Relaxed point defects in YZr4N6 (Cmcm)

Each is one defect in a periodic cell, named by the atoms that it adds and removes. Nearby atoms may have rearranged, and its site needn't be the most stable one. Unless it was free, the lattice is the bulk crystal's, which may come from another functional.

Pr in place of one Y atom (N60PrY9Zr40), relaxed in r2SCAN:
110
Lattice="-8.007 -5.357 0 0 -10.714 0 0 -21.428 16.3619" pbc="T T T"
Zr -6.399 -14.674 0.779
Zr -8.005 -9.313 0.783
Zr -4.801 -9.312 0.783
Zr -1.604 -9.317 0.78
Zr -3.201 -3.955 0.782
N -4.803 -13.162 1.327
N -1.6 -13.166 1.335
N -6.403 -7.809 1.335
N -3.199 -7.805 1.327
N -8.005 -13.171 1.36
Zr -8.005 -17.23 2.247
Zr -6.395 -11.841 2.246
Zr -1.607 -6.484 2.245
Zr -3.2 -11.86 2.261
Zr -4.803 -6.503 2.26
N -6.37 -15.719 2.581
N -3.205 -15.688 2.606
N -1.632 -10.362 2.581
N -8.005 -10.336 2.605
N -4.798 -10.332 2.606
Y -6.408 -19.836 4.091
N -4.813 -18.151 4.091
N -8.005 -18.136 4.091
Pr -8.005 -14.466 4.091
Y -4.779 -14.472 4.091
Y -1.595 -14.479 4.091
N -3.189 -12.794 4.091
N -6.328 -12.715 4.091
Y -3.224 -9.115 4.091
N -1.674 -7.358 4.091
N -8.005 -21.049 5.578
N -4.798 -21.045 5.577
N -6.37 -15.718 5.602
N -3.205 -15.688 5.577
N -1.632 -10.361 5.602
Zr -6.396 -22.555 5.937
Zr -8.005 -17.23 5.936
Zr -4.803 -17.217 5.922
Zr -1.607 -17.198 5.937
Zr -3.2 -11.859 5.922
N -8.005 -23.885 6.823
N -6.403 -18.523 6.847
N -1.6 -13.166 6.847
N -3.199 -18.519 6.855
N -4.803 -13.162 6.855
Zr -8.005 -20.027 7.399
Zr -4.801 -20.026 7.4
Zr -1.604 -20.031 7.403
Zr -6.399 -14.674 7.403
Zr -3.201 -14.669 7.4
N -8.005 -26.786 8.189
N -6.403 -21.428 8.187
N -3.204 -21.425 8.199
N -4.799 -16.068 8.199
N -1.6 -16.071 8.187
Zr -8.005 -22.828 8.981
Zr -4.8 -22.827 8.979
Zr -1.6 -22.827 8.982
Zr -6.403 -17.47 8.982
Zr -3.202 -17.47 8.979
N -6.405 -24.334 9.531
N -3.2 -24.333 9.532
N -8.005 -18.977 9.531
N -4.803 -18.976 9.532
N -1.597 -18.977 9.531
Zr -8.005 -25.642 10.447
Zr -4.801 -25.644 10.446
Zr -6.402 -20.285 10.447
Zr -3.201 -20.287 10.446
Zr -1.6 -14.928 10.447
N -6.404 -27.157 10.799
N -8.005 -21.802 10.794
N -4.804 -21.799 10.799
N -1.599 -21.8 10.799
N -3.199 -16.442 10.799
N -6.404 -30.067 12.272
Y -8.005 -28.382 12.272
Y -4.801 -28.383 12.272
N -8.005 -24.71 12.272
N -4.802 -24.709 12.272
N -1.598 -24.71 12.272
Y -6.402 -23.027 12.272
Y -3.201 -23.026 12.272
N -3.201 -19.352 12.272
Y -1.6 -17.669 12.272
N -6.404 -27.157 13.746
N -3.199 -27.156 13.745
N -4.804 -21.799 13.745
N -1.599 -21.8 13.746
N -8.005 -32.516 13.75
Zr -6.402 -31 14.098
Zr -3.201 -31.001 14.099
Zr -8.005 -25.642 14.098
Zr -4.801 -25.644 14.098
Zr -1.6 -25.642 14.098
N -8.005 -29.691 15.013
N -4.803 -29.69 15.012
N -1.597 -29.691 15.014
N -6.405 -24.334 15.014
N -3.2 -24.333 15.012
Zr -8.005 -33.542 15.564
Zr -4.8 -33.541 15.566
Zr -6.403 -28.184 15.562
Zr -3.202 -28.184 15.566
Zr -1.6 -22.827 15.563
N -3.204 -32.139 16.345
N -4.799 -26.782 16.346
N -6.403 -32.142 16.357
N -8.005 -26.786 16.356
N -1.6 -26.785 16.357

Pr in place of one Zr atom (N60PrY10Zr39), relaxed in r2SCAN:
110
Lattice="-8.007 -5.357 0 0 -10.714 0 0 -21.428 16.3619" pbc="T T T"
N -8.004 -16.063 0.028
N -6.402 -10.697 0.013
N -3.198 -10.704 0.017
N -4.804 -5.346 0.017
N -1.6 -5.34 0.013
Zr -6.4 -14.655 0.804
Zr -8.004 -9.297 0.809
Zr -4.8 -9.304 0.802
Zr -1.602 -9.298 0.804
Zr -3.202 -3.947 0.802
N -1.599 -13.153 1.344
N -6.403 -7.796 1.344
N -4.799 -13.153 1.358
N -8.004 -13.147 1.355
N -3.203 -7.795 1.358
Zr -8.004 -17.196 2.267
Zr -6.401 -11.843 2.27
Zr -3.197 -11.843 2.266
Zr -4.805 -6.486 2.266
Zr -1.601 -6.486 2.27
N -6.402 -15.693 2.623
N -3.201 -15.69 2.615
N -8.004 -10.331 2.615
N -4.801 -10.333 2.615
N -1.6 -10.336 2.623
Y -6.404 -19.815 4.098
N -8.005 -18.145 4.081
N -4.804 -18.144 4.08
Y -8.005 -14.47 4.098
Y -4.803 -14.463 4.095
Y -1.599 -14.458 4.098
N -6.405 -12.786 4.083
N -3.198 -12.787 4.08
Y -3.2 -9.106 4.096
N -1.598 -7.429 4.083
N -6.402 -15.704 5.55
N -1.601 -10.347 5.55
N -8.005 -21.068 5.556
N -4.803 -21.07 5.552
N -3.2 -15.713 5.552
Zr -6.397 -22.571 5.906
Zr -8.005 -17.202 5.916
Zr -4.81 -17.207 5.907
Zr -1.605 -17.214 5.906
Zr -3.194 -11.851 5.907
N -8.006 -23.884 6.818
N -6.399 -18.548 6.795
N -3.208 -18.533 6.797
N -4.795 -13.176 6.796
N -1.603 -13.191 6.795
Zr -8.006 -20.033 7.366
Zr -4.805 -20.029 7.367
Zr -1.6 -20.035 7.395
Zr -6.402 -14.677 7.395
Zr -3.198 -14.672 7.366
N -3.198 -21.444 8.146
N -8.005 -16.127 8.114
N -4.805 -16.087 8.146
N -6.404 -21.442 8.161
N -1.599 -16.085 8.162
Zr -8.005 -22.827 8.931
Zr -4.798 -22.838 8.946
Zr -3.205 -17.481 8.946
Zr -1.603 -22.845 8.956
Zr -6.401 -17.487 8.955
N -6.328 -24.308 9.415
N -1.676 -18.952 9.415
N -3.207 -24.374 9.483
N -8.005 -19.002 9.501
N -4.796 -19.017 9.482
Zr -4.761 -25.67 10.419
Zr -6.411 -20.301 10.426
Zr -3.241 -20.314 10.418
Zr -1.593 -14.943 10.426
Pr -8.005 -25.65 10.589
N -6.25 -27.305 10.79
N -1.753 -21.948 10.789
N -8.005 -21.815 10.78
N -4.821 -21.798 10.774
N -3.182 -16.441 10.774
N -6.397 -30.102 12.275
Y -8.004 -28.454 12.318
Y -4.794 -28.401 12.275
N -4.84 -24.721 12.253
N -1.605 -24.745 12.275
Y -6.395 -22.959 12.332
Y -3.208 -23.044 12.277
N -3.163 -19.365 12.253
Y -1.607 -17.601 12.331
N -8.005 -24.496 12.544
N -8.005 -32.458 13.795
N -6.41 -27.148 13.758
N -3.208 -27.137 13.769
N -4.793 -21.78 13.769
N -1.591 -21.791 13.758
Zr -6.399 -30.98 14.13
Zr -3.189 -30.991 14.095
Zr -4.812 -25.635 14.096
Zr -1.602 -25.624 14.13
Zr -8.005 -25.615 14.175
N -8.004 -29.663 15.011
N -4.793 -29.674 15.022
N -3.209 -24.317 15.022
N -1.625 -29.677 15.083
N -6.377 -24.32 15.083
Zr -8.004 -33.518 15.598
Zr -4.799 -33.532 15.588
Zr -6.4 -28.164 15.584
Zr -3.203 -28.176 15.588
Zr -1.601 -22.807 15.584

Pr in place of one N atom (N59PrY10Zr40), relaxed in r2SCAN:
110
Lattice="-8.007 -5.357 0 0 -10.714 0 0 -21.428 16.3619" pbc="T T T"
N -6.405 -10.733 -0.001
Zr -6.401 -14.661 0.708
Zr -1.623 -9.281 0.718
Zr -8.004 -9.306 0.783
Zr -4.817 -9.31 0.753
Zr -3.185 -3.93 0.756
N -4.788 -13.175 1.326
N -1.638 -13.191 1.295
N -6.395 -7.825 1.272
N -3.214 -7.813 1.326
N -0.012 -7.809 1.326
Zr -0.071 -11.656 1.71
Zr -4.771 -6.463 2.109
Zr -6.402 -11.912 2.183
Zr -1.596 -6.5 2.222
Zr -3.18 -11.848 2.265
N -6.429 -15.665 2.59
N -3.216 -15.716 2.61
N -4.787 -10.381 2.6
N -1.632 -10.315 2.598
N -0.002 -5.005 2.607
Y -6.314 -20.23 4.091
N -4.956 -18.162 4.091
Pr -7.132 -17.374 4.091
Y -1.681 -14.605 4.091
Y -4.828 -14.465 4.092
N -3.133 -12.829 4.091
N -6.404 -12.733 4.091
Y -3.221 -9.075 4.092
Y -0.06 -9.021 4.092
N -1.643 -7.383 4.091
N -4.787 -21.095 5.582
N -6.429 -15.665 5.593
N -3.216 -15.716 5.572
N -0.003 -15.719 5.575
N -1.631 -10.315 5.585
Zr -3.18 -11.848 5.918
Zr -6.402 -22.626 6
Zr -1.596 -17.214 5.961
Zr -4.771 -17.177 6.074
Zr -0.072 -11.656 6.472
N -6.396 -18.539 6.911
N -3.214 -18.527 6.857
N -0.012 -18.523 6.856
N -4.789 -13.176 6.856
N -1.638 -13.191 6.888
Zr -8.004 -20.02 7.4
Zr -4.817 -20.024 7.429
Zr -3.185 -14.644 7.427
Zr -1.624 -19.995 7.465
Zr -6.401 -14.661 7.475
N -6.406 -21.447 8.184
N -3.209 -21.43 8.223
N -4.803 -16.091 8.2
N -1.604 -16.081 8.192
N -0.004 -21.336 8.368
Zr -4.799 -22.837 8.996
Zr -1.614 -22.847 9.013
Zr -6.418 -17.503 9
Zr -3.207 -17.482 9.001
Zr -0.003 -17.48 9
N -6.399 -24.314 9.574
N -3.216 -24.346 9.564
N -4.799 -18.989 9.563
N -1.615 -18.953 9.577
N -0.006 -13.637 9.572
Zr 0.001 -20.336 10.436
Zr -4.812 -25.675 10.46
Zr -6.408 -20.31 10.464
Zr -3.205 -20.314 10.461
Zr -1.606 -14.952 10.461
N -6.384 -27.163 10.844
N -4.811 -21.807 10.808
N -1.628 -21.807 10.844
N -3.203 -16.448 10.811
N -0.002 -16.446 10.804
N -6.407 -30.085 12.272
Y -4.809 -28.403 12.272
N -4.806 -24.726 12.272
N -1.607 -24.726 12.272
Y -6.414 -23.079 12.272
Y -3.206 -23.049 12.272
Y -0.002 -23.045 12.272
N -3.208 -19.365 12.272
N -0.004 -19.362 12.272
Y -1.601 -17.721 12.272
N -6.383 -27.163 13.701
N -3.202 -27.162 13.734
N -0.002 -27.16 13.74
N -4.811 -21.807 13.737
N -1.628 -21.807 13.701
Zr -6.407 -31.023 14.081
Zr -3.205 -31.027 14.084
Zr -8.006 -25.693 14.109
Zr -4.812 -25.675 14.085
Zr -1.606 -25.666 14.084
N -4.798 -29.703 14.981
N -1.615 -29.666 14.968
N -0.006 -24.351 14.972
N -6.399 -24.314 14.97
N -3.216 -24.346 14.981
Zr -4.798 -33.551 15.549
Zr -6.418 -28.217 15.545
Zr -3.207 -28.196 15.543
Zr -0.003 -28.195 15.544
Zr -1.614 -22.847 15.532
N -0.004 -21.335 16.176
N -3.209 -32.144 16.321
N -4.803 -26.805 16.344
N -1.604 -26.795 16.353
